Relaxed structures from a DFT study of the Σ9 (110) twist grain boundary in bcc Ta

They can include metastable forms and reference structures, such as a clean host or a free molecule. Learned potentials proposed many of the starting structures, and made any amorphous part.

One form of the boundary (Ta117), relaxed in r2SCAN:
117
Lattice="7.0106 4.9572 0.0022 -7.0106 4.9572 0.0003 -2.341 -0.0058 30.5071" pbc="T T T"
Ta 1.168 0.826 0.003
Ta -1.943 1.922 0.002
Ta 3.505 2.479 0
Ta 0.392 3.567 0.002
Ta -2.728 4.692 0.003
Ta -3.504 2.48 2.275
Ta -1.169 4.129 2.274
Ta 1.168 5.784 2.267
Ta -0.289 1.448 2.365
Ta 2.046 3.096 2.362
Ta 4.386 4.75 2.359
Ta -4.383 5.161 2.364
Ta -2.049 6.818 2.36
Ta 0.291 8.472 2.362
Ta -2.245 1.724 4.686
Ta -4.768 3.235 4.688
Ta 0.094 3.375 4.688
Ta -2.428 4.885 4.686
Ta 2.429 5.031 4.666
Ta -0.093 6.537 4.666
Ta -7.016 4.961 4.78
Ta -4.668 6.606 4.779
Ta -2.337 8.263 4.77
Ta -2.337 3.305 7.048
Ta 2.329 3.303 7.043
Ta -0.007 4.958 7.038
Ta 4.673 4.961 7.043
Ta -2.336 6.606 7.043
Ta 2.344 6.609 7.039
Ta 0.007 8.265 7.044
Ta -0.009 1.65 7.052
Ta -4.665 4.961 7.053
Ta 2.342 4.961 9.306
Ta -0.006 6.607 9.306
Ta -2.337 8.263 9.314
Ta -2.425 1.722 9.405
Ta 0.092 3.236 9.404
Ta -4.765 3.374 9.403
Ta -2.248 4.888 9.404
Ta -7.101 5.03 9.424
Ta -4.583 6.538 9.424
Ta 2.05 3.516 11.716
Ta 4.957 4.748 11.717
Ta -0.285 5.163 11.714
Ta 2.622 6.406 11.714
Ta -2.62 6.819 11.717
Ta 0.287 8.051 11.716
Ta -1.169 2.481 11.824
Ta -3.504 4.13 11.823
Ta -5.842 5.784 11.829
Ta -2.727 1.922 14.097
Ta 0.391 3.041 14.098
Ta -5.064 3.572 14.098
Ta 3.504 4.132 14.08
Ta -1.946 4.689 14.097
Ta -7.403 5.226 14.1
Ta 1.169 5.785 14.078
Ta -4.283 6.341 14.099
Ta -1.168 7.436 14.079
Ta -1.169 2.48 16.428
Ta 1.946 3.575 16.408
Ta -3.506 4.131 16.43
Ta 5.066 4.69 16.407
Ta -0.391 5.227 16.41
Ta -5.841 5.785 16.428
Ta 2.727 6.345 16.409
Ta -2.728 6.876 16.409
Ta 0.39 7.994 16.411
Ta 3.505 4.132 18.678
Ta 1.167 5.786 18.684
Ta -1.168 7.436 18.684
Ta -2.624 1.865 18.791
Ta 0.283 3.097 18.79
Ta -4.959 3.511 18.793
Ta -2.052 4.753 18.793
Ta -7.294 5.168 18.79
Ta -4.387 6.4 18.791
Ta 2.246 3.379 21.084
Ta 4.764 4.886 21.083
Ta -0.089 5.028 21.103
Ta 2.428 6.542 21.104
Ta -2.429 6.681 21.103
Ta 0.088 8.194 21.103
Ta 0 1.654 21.194
Ta -2.331 3.31 21.202
Ta -4.679 4.955 21.201
Ta -2.344 1.652 23.464
Ta -4.681 3.307 23.469
Ta -0.001 3.31 23.464
Ta -7.01 4.955 23.464
Ta -2.33 4.958 23.469
Ta 2.328 4.956 23.455
Ta -4.666 6.613 23.464
Ta 0 6.611 23.459
Ta -2.328 8.266 23.455
Ta 0 1.654 25.738
Ta 2.331 3.31 25.728
Ta 4.679 4.955 25.727
Ta -2.244 3.379 25.841
Ta -4.766 4.885 25.841
Ta 0.091 5.031 25.821
Ta -2.431 6.541 25.819
Ta 2.431 6.681 25.819
Ta -0.092 8.192 25.821
Ta -2.628 1.444 28.146
Ta -0.288 3.098 28.147
Ta 2.046 4.756 28.143
Ta -6.723 5.167 28.148
Ta -4.383 6.82 28.146
Ta -2.048 8.468 28.143
Ta -3.505 4.132 28.24
Ta -1.168 5.787 28.233
Ta 1.167 7.436 28.232
Ta 3.506 4.133 30.505
Ta 0.391 5.224 30.504
Ta -2.728 6.349 30.505
Ta -0.394 7.994 30.506

One form of the boundary (Ta216), relaxed in r2SCAN:
216
Lattice="7.0106 4.9572 -0.0003 -7.0106 14.8717 -0.0019 0.0058 -6.6053 28.1988" pbc="T T T"
Ta -1.956 4.399 1.147
Ta 0.381 6.054 1.147
Ta 1.16 3.301 1.159
Ta 3.495 4.957 1.167
Ta 5.836 6.604 1.164
Ta -2.724 7.168 1.163
Ta 2.715 7.706 1.153
Ta -0.389 8.825 1.164
Ta -3.494 9.913 1.174
Ta 1.948 10.478 1.164
Ta -1.157 11.568 1.173
Ta -4.274 12.662 1.175
Ta 1.179 13.221 1.172
Ta -1.941 14.316 1.18
Ta -5.062 15.419 1.158
Ta 0.397 15.967 1.177
Ta -2.724 17.074 1.161
Ta -0.385 18.729 1.17
Ta 0.372 1.089 3.506
Ta 2.71 2.759 3.488
Ta -0.385 3.848 3.487
Ta 5.038 4.41 3.509
Ta 1.954 5.518 3.506
Ta -1.141 6.597 3.463
Ta 4.297 7.154 3.507
Ta 1.188 8.251 3.466
Ta -2.052 9.291 3.542
Ta 3.525 9.894 3.465
Ta -4.952 10.536 3.545
Ta 0.288 10.945 3.544
Ta -2.611 12.188 3.542
Ta 2.622 12.587 3.536
Ta -5.86 13.23 3.477
Ta -0.274 13.851 3.539
Ta -3.531 14.883 3.474
Ta -1.186 16.544 3.476
Ta -1.153 1.634 5.818
Ta 4.351 2.27 5.84
Ta 1.164 3.3 5.751
Ta -2.018 4.335 5.84
Ta 3.481 4.97 5.818
Ta -0.079 9.026 5.849
Ta 2.022 0.571 5.865
Ta 6.669 3.893 5.852
Ta 0.312 6.035 5.864
Ta -2.404 7.375 5.851
Ta 2.673 7.671 5.853
Ta -4.659 9.088 5.929
Ta -2.33 10.742 5.942
Ta 2.268 10.672 5.862
Ta 0 12.395 5.93
Ta -4.583 12.455 5.851
Ta -2.259 14.105 5.854
Ta 0.078 15.766 5.865
Ta 2.428 2.555 8.119
Ta -0.086 4.056 8.12
Ta 0.184 0.817 8.219
Ta 4.683 4.25 8.213
Ta -2.339 5.804 8.183
Ta 2.158 5.795 8.222
Ta 4.669 7.317 8.215
Ta 0.093 10.677 8.244
Ta -4.759 10.805 8.245
Ta 2.346 12.396 8.162
Ta -0.003 14.042 8.163
Ta -2.329 15.676 8.183
Ta -0.118 7.532 8.288
Ta 2.417 9.029 8.282
Ta -2.43 9.16 8.257
Ta -2.236 12.321 8.258
Ta -4.55 13.948 8.29
Ta -0.075 17.408 8.282
Ta 2.052 1.067 10.543
Ta 0.293 5.545 10.546
Ta -1.147 0.012 10.624
Ta 4.973 2.28 10.559
Ta -0.316 2.694 10.558
Ta 2.66 3.915 10.56
Ta -2.629 4.331 10.563
Ta 3.491 6.599 10.626
Ta -2.046 7.226 10.575
Ta -4.388 8.879 10.571
Ta 2.052 10.95 10.567
Ta -0.278 12.599 10.568
Ta -2.621 14.256 10.576
Ta 0.293 15.486 10.567
Ta 1.181 -1.646 10.678
Ta 1.163 8.255 10.676
Ta -1.162 9.913 10.666
Ta -3.505 11.566 10.664
Ta -0.383 -2.206 12.94
Ta 2.735 -1.097 12.946
Ta 0.395 0.566 12.925
Ta 3.504 1.662 12.914
Ta -1.955 2.208 12.927
Ta 1.173 3.306 12.919
Ta 4.299 4.406 12.928
Ta -1.157 4.95 12.916
Ta 1.949 6.048 12.927
Ta -3.502 6.608 12.935
Ta -0.391 7.705 12.949
Ta 2.728 8.819 12.946
Ta -1.942 12.12 12.948
Ta 1.168 13.218 12.938
Ta -1.165 14.873 12.929
Ta -2.726 9.359 12.951
Ta 0.392 10.475 12.953
Ta -5.06 11.004 12.95
Ta 5.067 2.217 15.248
Ta -0.385 2.745 15.245
Ta 2.733 3.862 15.247
Ta 0.398 5.515 15.249
Ta 1.172 -1.653 15.269
Ta -1.162 0.002 15.26
Ta 1.948 1.101 15.25
Ta -2.721 4.402 15.252
Ta 3.509 6.613 15.263
Ta -1.942 7.172 15.271
Ta 1.164 8.27 15.282
Ta -4.292 8.814 15.271
Ta -1.166 9.914 15.279
Ta 1.961 11.012 15.272
Ta -3.497 11.559 15.284
Ta -0.388 12.655 15.273
Ta -2.728 14.317 15.252
Ta 0.389 15.427 15.258
Ta 3.511 1.654 17.534
Ta 1.169 3.307 17.532
Ta -1.156 4.966 17.522
Ta -1.174 14.866 17.52
Ta -0.286 -2.265 17.631
Ta 2.628 -1.036 17.622
Ta 0.284 0.622 17.63
Ta -2.045 2.271 17.631
Ta 4.394 4.342 17.628
Ta 2.052 5.994 17.623
Ta -3.485 6.621 17.572
Ta 2.636 8.89 17.635
Ta -2.654 9.306 17.638
Ta 0.323 10.526 17.64
Ta -4.967 10.941 17.639
Ta 1.154 13.208 17.574
Ta -0.286 7.676 17.653
Ta -2.045 12.154 17.655
Ta 0.081 -4.187 19.916
Ta 4.557 -0.728 19.908
Ta 2.243 0.899 19.941
Ta 2.437 4.061 19.941
Ta -2.41 4.191 19.916
Ta 0.125 5.688 19.91
Ta 2.335 -2.455 20.015
Ta 0.009 -0.822 20.036
Ta -2.339 0.824 20.036
Ta 4.766 2.416 19.953
Ta -0.086 2.544 19.954
Ta -4.662 5.904 19.983
Ta -2.152 7.426 19.976
Ta 2.346 7.417 20.015
Ta -4.676 8.97 19.985
Ta -0.177 12.404 19.979
Ta 0.093 9.165 20.078
Ta -2.421 10.665 20.079
Ta -0.072 -2.546 22.333
Ta 2.265 -0.884 22.345
Ta 0.007 0.826 22.268
Ta 4.59 0.766 22.347
Ta -2.261 2.548 22.336
Ta 2.337 2.478 22.256
Ta 4.666 4.133 22.269
Ta 0.086 4.194 22.349
Ta -2.666 5.55 22.345
Ta 2.411 5.845 22.347
Ta -0.305 7.186 22.334
Ta -6.662 9.327 22.346
Ta -2.015 12.649 22.333
Ta -3.474 8.251 22.38
Ta 2.025 8.885 22.359
Ta -1.157 9.92 22.447
Ta -4.344 10.95 22.358
Ta 1.159 11.587 22.38
Ta 1.193 -3.323 24.722
Ta 3.537 -1.663 24.724
Ta 0.281 -0.631 24.659
Ta 5.867 -0.009 24.721
Ta -2.615 0.634 24.662
Ta 2.618 1.032 24.656
Ta -0.282 2.276 24.654
Ta 4.958 2.685 24.654
Ta -3.519 3.326 24.733
Ta 2.059 3.929 24.656
Ta -1.181 4.97 24.732
Ta -4.29 6.066 24.691
Ta 1.148 6.623 24.735
Ta -1.947 7.703 24.692
Ta -5.031 8.81 24.689
Ta 0.392 9.372 24.711
Ta -2.703 10.461 24.71
Ta -0.365 12.131 24.692
Ta 0.392 -5.509 27.028
Ta 2.731 -3.854 27.037
Ta -0.39 -2.746 27.021
Ta 5.069 -2.198 27.04
Ta 1.947 -1.095 27.019
Ta -1.172 -0.001 27.026
Ta 4.281 0.559 27.023
Ta 1.164 1.653 27.025
Ta -1.941 2.743 27.035
Ta 3.501 3.308 27.024
Ta 0.396 4.396 27.035
Ta -2.709 5.515 27.045
Ta 2.731 6.053 27.035
Ta -5.829 6.616 27.034
Ta -3.488 8.263 27.031
Ta -1.153 9.919 27.039
Ta -0.374 7.167 27.051
Ta 1.963 8.822 27.051

One form of the boundary (Ta108), relaxed in r2SCAN:
108
Lattice="7.0106 4.9572 -0.0017 -7.0106 4.9572 -0.0017 0 3.3085 28.1955" pbc="T T T"
Ta 0 0 0
Ta -0.784 2.737 0.004
Ta -3.889 3.861 0.005
Ta 1.553 4.393 0.003
Ta -1.553 5.511 -0.002
Ta 3.889 6.044 -0.004
Ta -4.672 6.598 0.006
Ta 0.784 7.168 -0.003
Ta 0.791 2.202 2.341
Ta -2.336 3.304 2.335
Ta 3.117 3.857 2.327
Ta -5.465 4.405 2.344
Ta -0.007 4.952 2.337
Ta 5.454 5.522 2.34
Ta -3.118 6.044 2.339
Ta 2.343 6.615 2.334
Ta -0.781 7.712 2.324
Ta -4.656 6.597 4.642
Ta -2.337 8.262 4.581
Ta -0.019 9.927 4.642
Ta -0.853 2.695 4.699
Ta -3.822 3.914 4.7
Ta 1.465 4.327 4.687
Ta -1.458 5.548 4.71
Ta 3.796 6.018 4.71
Ta 0.871 7.24 4.686
Ta 1.167 2.354 7.049
Ta 3.414 4.055 6.957
Ta -3.334 5.782 7.049
Ta 1.166 5.782 7.049
Ta 5.668 5.782 7.049
Ta -1.081 7.509 6.957
Ta 1.167 9.21 7.049
Ta -1.081 4.055 7.141
Ta 3.414 7.509 7.142
Ta 0.871 4.324 9.413
Ta 3.796 5.546 9.389
Ta -1.458 6.016 9.388
Ta 1.465 7.237 9.412
Ta -3.822 7.65 9.398
Ta -0.853 8.869 9.4
Ta -0.019 1.637 9.456
Ta -2.337 3.302 9.517
Ta -4.656 4.967 9.457
Ta -0.781 3.852 11.774
Ta 2.343 4.949 11.764
Ta -3.118 5.519 11.759
Ta 5.454 6.042 11.759
Ta -0.007 6.612 11.762
Ta -5.465 7.159 11.754
Ta 3.117 7.707 11.771
Ta -2.336 8.259 11.763
Ta 0.791 9.362 11.758
Ta 0.784 4.396 14.101
Ta 3.889 5.51 14.103
Ta -1.553 6.053 14.1
Ta 1.553 7.161 14.097
Ta -3.889 7.703 14.093
Ta 4.672 8.257 14.102
Ta -0.784 8.817 14.095
Ta 2.338 9.913 14.093
Ta 0 11.564 14.095
Ta -0.791 3.851 16.439
Ta 2.336 4.954 16.433
Ta -3.117 5.507 16.426
Ta 5.465 6.054 16.442
Ta 0.007 6.601 16.435
Ta -5.454 7.171 16.438
Ta 3.118 7.694 16.438
Ta -2.343 8.265 16.433
Ta 0.781 9.362 16.422
Ta 4.656 8.246 18.74
Ta 2.337 9.911 18.679
Ta 0.019 11.576 18.741
Ta 0.853 4.345 18.797
Ta 3.822 5.564 18.799
Ta -1.465 5.976 18.785
Ta 1.458 7.198 18.809
Ta -3.796 7.668 18.808
Ta -0.871 8.89 18.784
Ta -1.167 4.003 21.148
Ta -3.414 5.705 21.055
Ta -5.668 7.431 21.147
Ta -1.166 7.431 21.147
Ta 3.334 7.431 21.147
Ta 1.081 9.158 21.056
Ta -1.167 10.86 21.147
Ta 1.081 5.704 21.239
Ta -3.414 9.158 21.24
Ta -0.871 5.973 23.511
Ta -3.796 7.195 23.487
Ta 1.458 7.665 23.486
Ta -1.465 8.886 23.51
Ta 3.822 9.299 23.496
Ta 0.853 10.518 23.498
Ta 0.019 3.286 23.554
Ta 2.337 4.952 23.615
Ta 4.656 6.616 23.555
Ta 0.781 5.501 25.873
Ta -2.343 6.598 25.862
Ta 3.118 7.169 25.857
Ta -5.454 7.691 25.857
Ta 0.007 8.261 25.86
Ta 5.465 8.808 25.853
Ta -3.117 9.356 25.869
Ta 2.336 9.909 25.862
Ta -0.791 11.011 25.856
Ta 4.672 6.615 28.191

One form of the boundary (Ta108), relaxed in r2SCAN:
108
Lattice="7.0106 4.9572 -0.0005 -7.0106 4.9572 -0.0044 -1.573 -2.1907 28.1997" pbc="T T T"
Ta -0.376 1.368 0.005
Ta -3.505 2.479 0
Ta 1.952 3.032 -0.002
Ta -1.167 4.129 0.005
Ta -4.289 5.225 0.004
Ta -1.945 6.868 0.001
Ta 0.384 8.532 -0.005
Ta 1.169 0.826 2.336
Ta -1.959 1.926 2.344
Ta 3.498 2.473 2.337
Ta 0.387 3.566 2.339
Ta 5.848 4.137 2.334
Ta -2.714 4.68 2.342
Ta 2.725 5.234 2.324
Ta -0.389 6.336 2.327
Ta 1.949 8 2.34
Ta -3.524 2.491 4.643
Ta -1.151 4.119 4.642
Ta 1.167 5.784 4.581
Ta -0.317 1.435 4.7
Ta 2.046 3.07 4.709
Ta 4.376 4.761 4.685
Ta -4.361 5.174 4.699
Ta -2.042 6.805 4.687
Ta 0.289 8.497 4.71
Ta -4.848 3.302 7.049
Ta 0.169 3.305 7.049
Ta 4.67 3.307 7.049
Ta 2.424 5.034 6.954
Ta -0.095 6.533 6.956
Ta -0.09 0.072 7.142
Ta 2.423 1.579 7.141
Ta -2.337 1.775 7.05
Ta -2.341 4.834 7.051
Ta 2.039 3.543 9.384
Ta 4.971 4.761 9.413
Ta -0.327 5.177 9.397
Ta 2.652 6.393 9.401
Ta -2.643 6.808 9.411
Ta 0.29 8.028 9.388
Ta 1.16 0.831 9.522
Ta -1.16 2.494 9.459
Ta -3.532 4.121 9.459
Ta -0.394 0.276 11.777
Ta -2.72 1.928 11.762
Ta 0.384 3.047 11.758
Ta -5.068 3.566 11.76
Ta 3.491 4.14 11.757
Ta -1.964 4.681 11.754
Ta 1.161 5.783 11.761
Ta -4.287 6.337 11.777
Ta -1.17 7.431 11.76
Ta 1.16 0.829 14.112
Ta -1.176 2.486 14.112
Ta 1.949 3.581 14.093
Ta -3.514 4.129 14.106
Ta 5.06 4.683 14.097
Ta -0.39 5.224 14.087
Ta 2.723 6.334 14.099
Ta -2.725 6.881 14.087
Ta 0.385 7.984 14.101
Ta -0.396 0.279 16.439
Ta 2.722 1.373 16.422
Ta -2.727 1.927 16.438
Ta 0.398 3.029 16.445
Ta -5.056 3.57 16.443
Ta 3.503 4.144 16.439
Ta -1.949 4.663 16.441
Ta 1.155 5.782 16.437
Ta -1.172 7.434 16.422
Ta 1.967 3.589 18.74
Ta -0.405 5.216 18.74
Ta -2.725 6.879 18.677
Ta -1.855 -0.318 18.811
Ta 1.078 0.902 18.788
Ta -4.217 1.317 18.798
Ta -1.238 2.533 18.802
Ta -6.536 2.949 18.786
Ta -3.604 4.167 18.815
Ta 0.776 2.876 21.148
Ta 0.772 5.935 21.149
Ta -3.988 6.131 21.058
Ta -1.475 7.638 21.057
Ta -1.47 1.177 21.243
Ta -3.989 2.676 21.245
Ta -6.235 4.403 21.15
Ta -1.734 4.405 21.15
Ta 3.283 4.408 21.15
Ta -1.854 -0.787 23.489
Ta 0.477 0.905 23.512
Ta 2.796 2.536 23.5
Ta -5.941 2.949 23.514
Ta -3.611 4.64 23.49
Ta -1.248 6.275 23.499
Ta -2.733 1.926 23.618
Ta -0.415 3.591 23.557
Ta 1.959 5.219 23.556
Ta -3.514 -0.29 25.859
Ta -1.176 1.374 25.872
Ta -4.29 2.476 25.875
Ta 1.149 3.03 25.857
Ta -7.413 3.573 25.865
Ta -1.952 4.144 25.86
Ta -5.064 5.237 25.862
Ta 0.394 5.784 25.855
Ta -2.734 6.884 25.863
Ta 2.724 2.485 28.195
Ta -0.398 3.581 28.194

The cleaved cell (Ta6), relaxed in r2SCAN:
6
Lattice="2.3369 1.6524 0 -0.779 2.754 0 0 0 27.0212" pbc="T T F"
Ta 0.782 2.205 7.767
Ta 0.003 0.002 9.996
Ta 0.782 2.205 12.338
Ta 0.003 0.002 14.683
Ta 0.782 2.205 17.025
Ta 0.003 0.002 19.254
